Relaxed structures: Pm-3m SrTiO3(110) on Pm-3m KMgF3(110)

1 cell of SrTiO3(110) on 1 of KMgF3(110), with [001] along [001]; the film is strained by +1.2% and +1.2% in the plane and −0.6% along its normal. The learned potential PET-MAD placed the film on the substrate, for up to three pairs of terminations. DFT then relaxed up to 6 Å on each side of the interface, with the rest of the substrate held and the rest of the film rigid, and the same atoms of each slab alone.

The interface (21 F, 7 K, 7 Mg, 21 O, 7 Sr and 7 Ti atoms), relaxed in r2SCAN+rVV10:
70
Lattice="3.95 0 0 0 5.5861 0 0 0 51.84" pbc="T T F"
F 1.975 4.186 6.762
K 0.001 5.454 7.763
F 0 2.564 7.946
Mg 1.976 2.843 8.056
F 1.974 1.271 9.238
F 1.973 4.09 9.503
F 0.001 0.011 10.784
K 0 2.759 10.812
Mg 1.976 5.579 10.771
F 1.975 1.397 12.188
F 1.975 4.19 12.188
K 0 0 13.585
F 0 2.793 13.585
Mg 1.975 2.793 13.585
F 1.975 1.397 14.981
F 1.975 4.19 14.981
F 0 0 16.378
Mg 1.975 0 16.378
K 0 2.793 16.378
F 1.975 1.397 17.774
F 1.975 4.19 17.774
K 0 0 19.171
F 0 2.793 19.171
Mg 1.975 2.793 19.171
F 1.976 1.397 20.575
F 1.975 4.19 20.574
F 0.001 0.006 21.976
K 0.001 2.803 21.975
Mg 1.976 5.585 21.98
F 1.976 1.407 23.374
F 1.977 4.184 23.379
K 3.949 0.051 24.785
Mg 1.977 2.776 24.788
F 0.002 2.866 24.84
F 1.981 4.223 26.172
O 1.98 1.482 26.324
Ti 1.956 0.21 27.612
Sr 3.941 2.92 27.596
O 0.01 5.566 27.64
O 1.984 4.114 28.886
O 1.981 1.358 29.039
Sr 3.938 0.112 30.345
O 0.011 2.84 30.335
Ti 1.947 2.921 30.334
O 1.981 1.474 31.726
O 1.979 4.276 31.674
O 0 0.095 33.07
Ti 1.975 0.095 33.07
Sr 0 2.888 33.07
O 1.975 1.492 34.441
O 1.975 4.285 34.441
Sr 0 0.095 35.812
O 0 2.888 35.812
Ti 1.975 2.888 35.812
O 1.975 1.492 37.183
O 1.975 4.285 37.183
O 0 0.095 38.554
Ti 1.975 0.095 38.554
Sr 0 2.888 38.554
O 1.975 1.492 39.926
O 1.975 4.285 39.926
Sr 0.004 0.129 41.265
O 3.949 2.876 41.296
Ti 1.982 2.951 41.305
O 1.978 1.3 42.507
O 1.974 4.071 42.805
Sr 0.001 2.964 44.021
Ti 1.98 0.372 44.051
O 0 5.532 44.142
O 1.975 1.769 45.088

The strained slab of Pm-3m SrTiO3(110) alone (21 O, 7 Sr and 7 Ti atoms), relaxed in r2SCAN+rVV10:
35
Lattice="3.95 0 0 0 5.5861 0 0 0 32" pbc="T T F"
O 1.973 1.687 6.744
O 3.948 5.479 7.709
Ti 1.976 0.297 7.79
Sr 3.948 2.892 7.772
O 1.975 3.993 8.962
O 1.975 1.23 9.338
O 0.004 2.831 10.501
Ti 1.958 2.915 10.491
Sr 3.944 0.087 10.55
O 1.976 4.304 11.803
O 1.977 1.505 11.943
Ti 1.974 0.092 13.245
O 3.949 0.092 13.245
Sr 3.949 2.885 13.245
O 1.974 1.489 14.616
O 1.974 4.282 14.616
Sr 3.949 0.092 15.987
Ti 1.974 2.885 15.987
O 3.949 2.885 15.987
O 1.974 1.489 17.358
O 1.974 4.282 17.358
Ti 1.974 0.092 18.729
O 3.949 0.092 18.729
Sr 3.949 2.885 18.729
O 1.974 1.489 20.1
O 1.974 4.282 20.1
Sr 0.004 0.126 21.44
Ti 1.981 2.949 21.48
O 3.949 2.873 21.471
O 1.977 1.297 22.682
O 1.974 4.068 22.979
Ti 1.979 0.369 24.225
Sr 0.001 2.961 24.196
O 0 5.529 24.317
O 1.975 1.766 25.262
